Relaxed point defects in Ti9C2N4 (P-3c1)

Each is one defect in a periodic cell, named by the atoms that it adds and removes. Nearby atoms may have rearranged, and its site needn't be the most stable one. Unless it was free, the lattice is the bulk crystal's, which may come from another functional.

Ge in place of one C atom (C11GeN24Ti54), relaxed in r2SCAN:
90
Lattice="-7.8164 -4.5128 0 7.8164 -4.5128 0 0 0 14.5261" pbc="T T T"
N -2.611 -7.484 0.07
N -5.173 -3.018 0.069
N -0.024 -3.032 0.069
Ti 1.002 -7.193 1.163
Ti -1.654 -6.032 1.227
Ti 3.507 -6.015 1.204
Ti -4.394 -4.573 1.227
Ti 5.733 -4.561 1.162
Ti 0.856 -4.537 1.204
Ti 3.462 -2.981 1.204
Ti -1.76 -2.93 1.227
Ti 1.089 -1.78 1.163
Ge -7.814 -4.511 2.149
C -2.603 -4.511 2.29
C 2.608 -4.511 2.331
N 5.149 -6.039 2.538
N 0.015 -5.947 2.538
N 2.661 -1.547 2.538
Ti 1.774 -5.972 3.646
Ti 4.29 -4.503 3.646
Ti 1.76 -3.058 3.646
Ti -3.43 -5.98 3.65
Ti -0.918 -4.493 3.65
Ti -3.461 -3.061 3.65
Ti -0.869 -7.413 3.754
Ti -5.983 -4.561 3.754
Ti -0.956 -1.559 3.754
N 2.617 -7.497 4.774
N 0.018 -3.026 4.774
N 5.19 -3.01 4.773
C -7.814 -4.511 4.921
C -2.603 -4.511 4.986
C 2.608 -4.511 4.972
Ti 0.938 -7.508 6.066
Ti -1.753 -6.079 6.074
Ti 3.463 -6.083 6.066
Ti -4.386 -4.463 6.074
Ti 0.819 -4.466 6.066
Ti 6.038 -4.459 6.066
Ti -1.669 -2.991 6.074
Ti 3.542 -2.985 6.066
Ti 0.849 -1.566 6.066
N -5.206 -6.013 7.17
N -0.001 -6.015 7.17
N -2.601 -1.506 7.17
N -2.604 -7.521 7.384
N 2.608 -7.518 7.384
N 0.004 -3.007 7.384
Ti -0.846 -7.45 8.484
Ti -3.541 -6.04 8.491
Ti 1.672 -6.036 8.483
Ti -6.026 -4.563 8.484
Ti -0.809 -4.559 8.491
Ti 4.398 -4.56 8.483
Ti -3.458 -2.934 8.491
Ti 1.756 -2.937 8.483
Ti -0.936 -1.52 8.484
C -7.814 -4.511 9.575
C -2.603 -4.511 9.562
C 2.608 -4.511 9.56
N -5.211 -6.015 9.785
N 0.004 -6.019 9.785
N 5.216 -6.013 9.785
Ti 0.846 -7.554 10.897
Ti -1.753 -5.983 10.887
Ti 3.456 -5.987 10.877
Ti -4.301 -4.511 10.887
Ti 0.907 -4.507 10.877
Ti 6.125 -4.516 10.897
Ti -1.753 -3.04 10.887
Ti 3.462 -3.04 10.877
Ti 0.854 -1.463 10.897
N -2.602 -7.519 11.99
N -5.208 -3.008 11.99
N 0.002 -3.007 11.989
C -7.814 -4.511 12.249
C -2.603 -4.511 12.209
C 2.608 -4.511 12.185
Ti -0.944 -7.487 13.29
Ti -3.459 -6.084 13.292
Ti 1.766 -6.071 13.27
Ti -6.009 -4.461 13.29
Ti -0.812 -4.467 13.292
Ti 4.38 -4.461 13.27
Ti -3.537 -2.984 13.292
Ti 1.678 -3.002 13.27
Ti -0.856 -1.587 13.29
N -5.177 -6.014 14.396
N -0.014 -5.989 14.396
N -2.617 -1.531 14.396
